Relaxed surfaces of MgB4O7 (Ama2)

Miller indices refer to the conventional cell with roughly a = 11.6 Å, b = 7.4 Å, c = 4.3 Å. A slab's termination, or an adsorbate's site, needn't be the most stable one. Unless it was free, the lattice is the bulk crystal's, which may come from another functional.

A (100) slab (8 B, 2 Mg and 14 O atoms), relaxed in r2SCAN+rVV10:
24
Lattice="4.2138 0 0 -2.1069 3.7079 0 0 0 24.7663" pbc="T T F"
O -0.402 1.868 7.287
B 2.519 1.692 7.668
O 1.946 0.486 7.965
O 1.749 2.807 7.954
B 0.317 2.814 8.093
Mg 0.498 0.369 9.438
O -0.058 2.369 9.512
O 2.066 0.659 10.752
B 0.367 2.987 10.78
O 1.783 2.96 10.991
B 2.363 1.802 11.59
O -0.356 2.103 11.81
O 1.75 1.605 12.956
B 0.256 1.906 13.177
O -0.324 0.748 13.775
B 2.474 0.721 13.987
O -0.041 3.049 14.014
O 2.048 1.339 15.254
Mg -1.609 3.339 15.328
B 2.424 0.894 16.674
O -0.357 0.901 16.812
O -0.161 3.221 16.802
B 0.412 2.016 17.098
O 1.705 1.839 17.479
